Relaxed structures: I4/mmm TiAl3(001) on Fm-3m Co2FeAl(110)

3 cells of TiAl3(001) on 2 of Co2FeAl(110), with [100] along [1-10]; the film is strained by +4.6% and −1.4% in the plane and −0.3% along its normal. The learned potential PET-MAD placed the film on the substrate, for up to three pairs of terminations. DFT then relaxed up to 6 Å on each side of the interface, with the rest of the substrate held and the rest of the film rigid, and the same atoms of each slab alone.

The interface (39 Al, 24 Co, 12 Fe and 9 Ti atoms), relaxed in r2SCAN+rVV10:
84
Lattice="3.9907 0 0 0 11.2874 0 0 0 35.84" pbc="T T F"
Al 1.995 0 6.584
Co 0 1.411 6.584
Fe 1.995 2.822 6.584
Co 0 4.233 6.584
Al 1.995 5.644 6.584
Co 0 7.055 6.584
Fe 1.995 8.465 6.584
Co 0 9.877 6.584
Fe 0 0 8.579
Co 1.995 1.411 8.579
Al 0 2.822 8.579
Co 1.995 4.233 8.579
Fe 0 5.644 8.579
Co 1.995 7.055 8.579
Al 0 8.465 8.579
Co 1.995 9.877 8.579
Al 1.995 0 10.574
Co 0 1.411 10.574
Fe 1.995 2.822 10.574
Co 0 4.233 10.574
Al 1.995 5.644 10.574
Co 0 7.055 10.574
Fe 1.995 8.465 10.574
Co 0 9.877 10.574
Al 3.985 8.466 12.549
Fe 0.008 0.006 12.562
Co 2.01 1.412 12.585
Al 0.017 2.822 12.568
Co 2.009 4.232 12.586
Fe 0.007 5.638 12.562
Co 1.991 7.053 12.581
Co 1.991 9.878 12.581
Co 3.981 7.055 14.548
Co 3.983 9.877 14.547
Al 2.014 0.003 14.584
Co 0.049 1.41 14.583
Fe 2.054 2.821 14.582
Co 0.047 4.234 14.584
Al 2.01 5.642 14.586
Fe 1.973 8.466 14.572
Al 0.157 2.822 16.547
Fe 3.972 5.674 16.505
Al 3.848 8.466 16.481
Fe 3.987 11.258 16.505
Co 2.118 1.392 16.663
Co 2.111 4.248 16.662
Co 1.888 7.042 16.666
Co 1.899 9.892 16.661
Ti 0.968 0.971 18.716
Ti 0.976 4.73 18.714
Al 2.884 2.849 18.825
Al 3.062 6.6 18.807
Ti 1.156 8.496 18.768
Al 3.053 10.392 18.805
Al 3.003 0.959 20.893
Al 0.993 2.851 20.879
Al 3.004 4.743 20.891
Al 1.034 6.615 20.885
Al 3.034 8.495 20.885
Al 1.033 10.375 20.885
Al 1.021 0.969 22.992
Ti 3.011 2.851 22.992
Al 1.021 4.733 22.991
Ti 3.024 6.614 23.001
Al 1.028 8.495 22.989
Ti 3.023 10.376 23.001
Al 3.018 0.968 25.099
Al 1.021 2.852 25.122
Al 3.018 4.73 25.099
Al 1.021 6.614 25.122
Al 3.018 8.493 25.099
Al 1.021 10.377 25.122
Al 3.019 2.854 27.181
Al 3.019 6.616 27.181
Al 3.019 10.379 27.181
Ti 1.025 0.971 27.253
Ti 1.025 4.733 27.253
Ti 1.025 8.496 27.253
Al 3.018 0.973 29.27
Al 1.026 2.853 29.272
Al 3.018 4.736 29.27
Al 1.026 6.616 29.272
Al 3.018 8.498 29.27
Al 1.026 10.378 29.272

The strained slab of I4/mmm TiAl3(001) alone (27 Al and 9 Ti atoms), relaxed in r2SCAN+rVV10:
36
Lattice="3.9907 0 0 0 11.2874 0 0 0 24" pbc="T T F"
Al 3.018 2.857 6.734
Al 3.018 6.619 6.734
Al 3.018 10.382 6.734
Ti 1.023 0.975 6.788
Ti 1.023 4.738 6.788
Ti 1.023 8.5 6.788
Al 3.018 0.975 8.88
Al 1.023 2.857 8.867
Al 3.018 4.738 8.88
Al 1.023 6.619 8.867
Al 3.018 8.5 8.88
Al 1.023 10.382 8.868
Al 1.022 0.975 10.986
Ti 3.018 2.857 11.025
Al 1.022 4.738 10.986
Ti 3.018 6.619 11.025
Al 1.022 8.5 10.986
Ti 3.018 10.382 11.025
Al 3.018 0.974 13.115
Al 1.021 2.858 13.139
Al 3.018 4.736 13.115
Al 1.021 6.62 13.139
Al 3.018 8.499 13.115
Al 1.021 10.383 13.139
Al 3.02 2.859 15.197
Al 3.02 6.622 15.197
Al 3.02 10.384 15.197
Ti 1.025 0.976 15.269
Ti 1.025 4.739 15.269
Ti 1.025 8.501 15.269
Al 3.018 0.979 17.286
Al 1.026 2.859 17.288
Al 3.018 4.742 17.286
Al 1.026 6.622 17.288
Al 3.018 8.504 17.286
Al 1.026 10.384 17.288

The interface (39 Al, 24 Co, 12 Fe and 9 Ti atoms), relaxed in r2SCAN+rVV10:
84
Lattice="3.9907 0 0 0 11.2874 0 0 0 35.84" pbc="T T F"
Al 1.995 0 6.54
Co 0 1.411 6.54
Fe 1.995 2.822 6.54
Co 0 4.233 6.54
Al 1.995 5.644 6.54
Co 0 7.055 6.54
Fe 1.995 8.465 6.54
Co 0 9.877 6.54
Fe 0 0 8.535
Co 1.995 1.411 8.535
Al 0 2.822 8.535
Co 1.995 4.233 8.535
Fe 0 5.644 8.535
Co 1.995 7.055 8.535
Al 0 8.465 8.535
Co 1.995 9.877 8.535
Al 1.995 0 10.531
Co 0 1.411 10.531
Fe 1.995 2.822 10.531
Co 0 4.233 10.531
Al 1.995 5.644 10.531
Co 0 7.055 10.531
Fe 1.995 8.465 10.531
Co 0 9.877 10.531
Al 0.004 2.771 12.512
Co 2 4.196 12.508
Fe 0.004 5.646 12.467
Co 1.999 7.095 12.509
Al 0.004 8.518 12.516
Fe 0.006 0 12.578
Co 2 1.377 12.592
Co 2 9.912 12.594
Co 0.012 4.21 14.43
Al 2.002 5.648 14.378
Co 0.012 7.084 14.439
Fe 2.011 2.806 14.549
Co 0.023 1.4 14.637
Fe 2.012 8.486 14.556
Co 0.023 9.89 14.645
Al 2.022 0.002 14.712
Fe 3.967 5.641 16.224
Al 0.026 2.981 16.477
Co 1.99 4.399 16.457
Co 1.992 6.888 16.477
Al 0.03 8.313 16.491
Fe 0.069 0.011 16.69
Co 2.049 1.544 16.803
Co 2.053 9.761 16.811
Al 0.413 5.682 18.608
Al 2.23 0.021 18.729
Al 2.283 3.589 18.666
Al 2.274 7.756 18.671
Al 0.268 1.763 18.78
Al 0.264 9.571 18.781
Ti 0.307 3.78 20.7
Al 2.315 5.673 20.724
Ti 0.306 7.566 20.707
Ti 0.276 0.027 20.838
Al 2.284 1.89 20.86
Al 2.282 9.453 20.865
Al 2.293 0.031 22.93
Al 0.301 1.929 22.896
Al 2.3 3.815 22.879
Al 0.309 5.673 22.861
Al 2.3 7.532 22.881
Al 0.301 9.419 22.898
Al 0.301 0.03 25.05
Ti 2.298 1.911 24.986
Al 0.301 3.792 25.05
Ti 2.298 5.674 24.986
Al 0.301 7.555 25.05
Ti 2.298 9.436 24.986
Al 2.296 0.03 27.173
Al 0.301 1.908 27.192
Al 2.296 3.792 27.173
Al 0.301 5.671 27.192
Al 2.296 7.555 27.173
Al 0.301 9.433 27.192
Ti 0.3 0.022 29.218
Ti 0.3 3.785 29.218
Ti 0.3 7.547 29.218
Al 2.296 1.905 29.323
Al 2.296 5.668 29.323
Al 2.296 9.43 29.323

The strained slab of I4/mmm TiAl3(001) alone (27 Al and 9 Ti atoms), relaxed in r2SCAN+rVV10:
36
Lattice="3.9907 0 0 0 11.2874 0 0 0 24" pbc="T T F"
Al 3.011 0.02 6.727
Al 1.016 1.901 6.73
Al 3.011 3.782 6.727
Al 1.016 5.663 6.73
Al 3.011 7.545 6.727
Al 1.016 9.426 6.73
Ti 1.015 0.02 8.706
Ti 1.015 3.783 8.706
Ti 1.015 7.545 8.706
Al 3.011 1.901 8.821
Al 3.011 5.664 8.821
Al 3.011 9.426 8.821
Al 1.015 1.901 10.849
Al 1.015 5.664 10.849
Al 1.015 9.426 10.849
Al 3.01 0.02 10.869
Al 3.01 3.783 10.869
Al 3.01 7.545 10.869
Al 1.013 0.02 13.019
Ti 3.01 1.901 12.956
Al 1.013 3.782 13.019
Ti 3.01 5.664 12.956
Al 1.013 7.545 13.019
Ti 3.01 9.426 12.956
Al 3.008 0.02 15.142
Al 3.008 3.782 15.142
Al 3.008 7.545 15.142
Al 1.013 1.898 15.161
Al 1.013 5.661 15.161
Al 1.013 9.423 15.161
Ti 1.012 0.012 17.187
Ti 1.012 3.775 17.187
Ti 1.012 7.537 17.187
Al 3.008 1.895 17.292
Al 3.008 5.658 17.292
Al 3.008 9.42 17.292
